Relaxed structures: C2/m TaAs2(100) on Cmc21 Y3GaO6(110)

4 cells of TaAs2(100) on 3 of Y3GaO6(110), with [010] along [1-10]; the film is strained by +4.0% and +3.8% in the plane and −2.0% along its normal. The learned potential PET-MAD placed the film on the substrate, for up to three pairs of terminations. DFT then relaxed up to 6 Å on each side of the interface, with the rest of the substrate held and the rest of the film rigid, and the same atoms of each slab alone.

The interface (48 As, 18 Ga, 108 O, 24 Ta and 54 Y atoms), relaxed in r2SCAN+rVV10:
252
Lattice="0 7.0733 0 -16.1875 0 0 0 0 46.08" pbc="T T F"
O -14.675 6.769 7.118
O -9.279 6.769 7.118
O -3.883 6.769 7.118
O -14.815 2.819 7.36
O -9.419 2.819 7.36
O -4.023 2.819 7.36
Y -13.932 4.748 7.398
Y -8.536 4.748 7.398
Y -3.14 4.748 7.398
Ga -13.982 1.254 7.849
Ga -8.586 1.254 7.849
Ga -3.191 1.254 7.849
O -12.195 1.378 8.18
O -6.8 1.378 8.18
O -1.404 1.378 8.18
O -12.258 4.736 8.663
O -6.862 4.736 8.663
O -1.466 4.736 8.663
Y -11.012 6.663 8.774
Y -5.616 6.663 8.774
Y -0.22 6.663 8.774
O -15.011 4.93 9.221
O -9.615 4.93 9.221
O -4.22 4.93 9.221
Y -10.835 3.001 9.307
Y -5.439 3.001 9.307
Y -0.043 3.001 9.307
O -14.919 1.089 9.538
O -9.523 1.089 9.538
O -4.128 1.089 9.538
O -12.194 6.801 10.671
O -6.798 6.801 10.671
O -1.402 6.801 10.671
Y -13.498 4.803 10.835
Y -8.102 4.803 10.835
Y -2.706 4.803 10.835
O -12.27 2.923 11.044
O -6.875 2.923 11.044
O -1.479 2.923 11.044
O -14.973 3.186 11.344
O -9.578 3.186 11.344
O -4.182 3.186 11.344
Y -13.752 1.34 11.445
Y -8.356 1.34 11.445
Y -2.96 1.34 11.445
O -14.792 6.394 12.06
O -9.396 6.394 12.06
O -4 6.394 12.06
Ga -11.21 6.576 12.222
Ga -5.814 6.576 12.222
Ga -0.419 6.576 12.222
O -12.179 5.096 12.826
O -6.783 5.096 12.826
O -1.387 5.096 12.826
Y -11.042 3.146 12.949
Y -5.646 3.146 12.949
Y -0.25 3.146 12.949
O -11.987 0.837 13.286
O -6.591 0.837 13.286
O -1.195 0.837 13.286
O -14.685 1.512 13.824
O -9.289 1.512 13.824
O -3.893 1.512 13.824
Y -13.74 6.276 14.16
Y -8.344 6.276 14.16
Y -2.948 6.276 14.16
O -14.877 4.327 14.284
O -9.481 4.327 14.284
O -4.085 4.327 14.284
Ga -13.908 2.847 14.888
Ga -8.512 2.847 14.888
Ga -3.117 2.847 14.888
O -12.088 3.04 15.042
O -6.692 3.04 15.042
O -1.296 3.04 15.042
Y -11.042 1.023 15.612
Y -5.646 1.023 15.612
Y -0.25 1.023 15.612
O -12.27 6.235 15.78
O -6.874 6.235 15.78
O -1.478 6.235 15.78
O -14.968 6.527 16.013
O -9.572 6.527 16.013
O -4.176 6.527 16.013
Y -10.792 4.613 16.296
Y -5.396 4.613 16.296
Y 0 4.613 16.296
O -14.877 2.587 16.466
O -9.481 2.587 16.466
O -4.085 2.587 16.466
O -12.179 1.337 17.54
O -6.783 1.337 17.54
O -1.387 1.337 17.54
Y -13.489 6.385 17.709
Y -8.094 6.385 17.709
Y -2.698 6.385 17.709
O -12.27 4.471 17.993
O -6.874 4.471 17.993
O -1.478 4.471 17.993
O -14.968 4.762 18.225
O -9.572 4.762 18.225
O -4.176 4.762 18.225
Y -13.74 2.901 18.394
Y -8.344 2.901 18.394
Y -2.948 2.901 18.394
O -14.786 0.884 18.963
O -9.39 0.884 18.963
O -3.994 0.884 18.963
Ga -11.21 1.077 19.117
Ga -5.814 1.077 19.117
Ga -0.419 1.077 19.117
O -12.179 6.67 19.721
O -6.783 6.67 19.721
O -1.387 6.67 19.721
Y -11.042 4.721 19.845
Y -5.646 4.721 19.845
Y -0.25 4.721 19.845
O -11.987 2.412 20.181
O -6.591 2.412 20.181
O -1.195 2.412 20.181
O -14.685 3.087 20.72
O -9.289 3.087 20.72
O -3.893 3.087 20.72
Y -13.74 0.778 21.056
Y -8.344 0.778 21.056
Y -2.948 0.778 21.056
O -14.877 5.902 21.18
O -9.481 5.902 21.18
O -4.085 5.902 21.18
Ga -3.117 4.437 21.73
Ga -13.921 4.422 21.755
Ga -8.495 4.402 21.759
O -1.299 4.61 21.908
O -12.101 4.586 21.957
O -6.703 4.559 22.117
Y -0.292 2.582 22.494
O -1.475 0.707 22.638
O -12.308 0.813 22.699
Y -11.071 2.619 22.664
O -6.937 0.866 22.88
O -15.002 0.987 22.906
O -9.613 1.003 22.912
O -4.192 0.954 22.851
Y -5.505 2.627 23.013
Y -10.865 6.209 23.091
Y -0.052 6.149 23.173
Y -5.423 6.233 23.228
O -14.897 4.152 23.309
O -9.462 4.183 23.341
O -4.072 4.346 23.318
O -1.452 2.872 24.351
Y -13.68 0.931 24.615
Y -2.677 0.864 24.587
Y -8.296 0.909 24.682
O -12.252 2.809 24.682
O -12.452 6.032 24.673
O -1.548 6.006 24.779
O -4.177 2.436 25.127
O -6.99 6.084 25.084
O -9.711 6.27 25.119
O -6.846 2.772 25.158
Y -13.881 4.348 25.247
O -15.036 6.274 25.24
O -4.258 6.347 25.229
Y -8.463 4.378 25.276
Y -2.96 4.393 25.274
O -9.634 2.503 25.622
O -14.917 2.469 25.715
Ga -0.512 2.638 26.005
Ga -11.315 2.683 26.345
Ga -5.436 2.686 26.381
Y -11.357 6.277 26.447
O -1.374 1.104 26.482
Y -0.418 6.245 26.699
O -1.219 4.148 26.767
Y -5.689 6.25 26.784
O -12.294 1.128 27.004
O -12.275 4.3 27.062
O -4.65 4.227 27.172
O -5.146 1.264 27.583
As -7.952 0.874 28.576
As -7.303 4.495 28.748
As -10.364 2.709 28.786
As -10.06 6.343 28.811
As -15.076 0.943 28.934
As -2.275 2.736 28.882
As -15.095 4.532 28.879
As -2.43 6.247 28.861
Ta -12.311 0.88 29.04
Ta -12.28 4.633 29.096
Ta -4.205 0.959 29.24
Ta -4.279 4.506 29.175
Ta -8.32 2.71 30.51
Ta -0.073 2.745 30.543
As -5.59 2.735 30.63
As -13.518 2.784 30.576
Ta -8.273 6.264 30.629
As -5.572 6.258 30.636
Ta -0.104 6.276 30.581
As -13.598 6.244 30.666
As -10.384 0.948 31.121
As -2.127 1.02 31.084
As -10.341 4.501 31.095
As -2.168 4.479 31.066
As -15.805 0.973 32.593
As -7.773 0.971 32.6
As -15.813 4.505 32.585
As -7.763 4.482 32.615
As -12.601 2.73 32.931
As -4.526 2.735 32.913
As -4.517 6.287 32.921
As -12.598 6.267 32.969
Ta -9.842 2.734 33.1
Ta -1.711 2.744 33.113
Ta -9.839 6.269 33.131
Ta -1.718 6.269 33.109
Ta -13.864 0.967 34.539
Ta -5.77 0.967 34.539
Ta -13.864 4.503 34.539
Ta -5.77 4.503 34.539
As -11.106 0.965 34.639
As -3.012 0.965 34.639
As -11.106 4.502 34.639
As -3.012 4.502 34.639
As -15.966 2.732 35.07
As -7.872 2.732 35.07
As -15.966 6.269 35.07
As -7.872 6.269 35.07
As -13.383 2.733 36.535
As -5.29 2.733 36.535
As -13.383 6.27 36.535
As -5.29 6.27 36.535
As -10.136 0.964 36.932
As -2.043 0.964 36.932
As -10.136 4.5 36.932
As -2.043 4.5 36.932
Ta -15.493 0.964 37.113
Ta -7.399 0.964 37.113
Ta -15.493 4.5 37.113
Ta -7.399 4.5 37.113
Ta -11.471 2.732 38.395
Ta -3.377 2.732 38.395
Ta -11.471 6.269 38.395
Ta -3.377 6.269 38.395
As -8.732 2.729 38.652
As -0.638 2.729 38.652
As -8.732 6.266 38.652
As -0.638 6.266 38.652
As -13.282 0.959 38.931
As -5.188 0.959 38.931
As -13.282 4.496 38.931
As -5.188 4.496 38.931

The strained slab of C2/m TaAs2(100) alone (48 As and 24 Ta atoms), relaxed in r2SCAN+rVV10:
72
Lattice="0 7.0733 0 -16.1875 0 0 0 0 24" pbc="T T F"
As -10.567 2.669 6.806
As -2.473 2.669 6.806
As -10.567 6.206 6.805
As -2.473 6.206 6.806
As -15.037 0.9 7.13
As -6.944 0.9 7.13
As -15.037 4.437 7.13
As -6.944 4.437 7.13
Ta -12.298 0.9 7.452
Ta -4.204 0.9 7.452
Ta -12.298 4.437 7.452
Ta -4.204 4.437 7.452
Ta -8.26 2.668 8.726
Ta -0.167 2.668 8.726
Ta -8.26 6.205 8.726
Ta -0.167 6.205 8.726
As -13.664 2.669 8.903
As -5.57 2.669 8.903
As -13.664 6.205 8.903
As -5.57 6.205 8.903
As -10.325 0.9 9.248
As -2.231 0.9 9.248
As -10.325 4.437 9.248
As -2.231 4.437 9.248
As -15.871 0.9 10.761
As -7.778 0.9 10.761
As -15.871 4.436 10.761
As -7.778 4.436 10.761
As -12.626 2.669 11.162
As -4.532 2.669 11.162
As -12.626 6.206 11.162
As -4.532 6.206 11.162
Ta -9.849 2.668 11.271
Ta -1.755 2.668 11.271
Ta -9.849 6.205 11.271
Ta -1.755 6.205 11.271
Ta -13.907 0.901 12.727
Ta -5.814 0.901 12.727
Ta -13.907 4.438 12.727
Ta -5.814 4.438 12.727
As -11.149 0.899 12.826
As -3.055 0.899 12.826
As -11.149 4.436 12.826
As -3.055 4.436 12.826
As -16.009 2.667 13.257
As -7.916 2.667 13.257
As -16.009 6.203 13.257
As -7.916 6.203 13.257
As -13.427 2.668 14.723
As -5.333 2.668 14.723
As -13.427 6.204 14.723
As -5.333 6.204 14.723
As -10.18 0.898 15.119
As -2.086 0.898 15.119
As -10.18 4.435 15.119
As -2.086 4.435 15.119
Ta -15.537 0.898 15.301
Ta -7.443 0.898 15.301
Ta -15.537 4.435 15.301
Ta -7.443 4.435 15.301
Ta -11.514 2.667 16.582
Ta -3.421 2.667 16.582
Ta -11.514 6.203 16.582
Ta -3.421 6.203 16.582
As -8.775 2.664 16.84
As -0.682 2.664 16.84
As -8.775 6.2 16.84
As -0.682 6.2 16.84
As -13.325 0.894 17.119
As -5.232 0.894 17.119
As -13.325 4.43 17.119
As -5.232 4.43 17.119
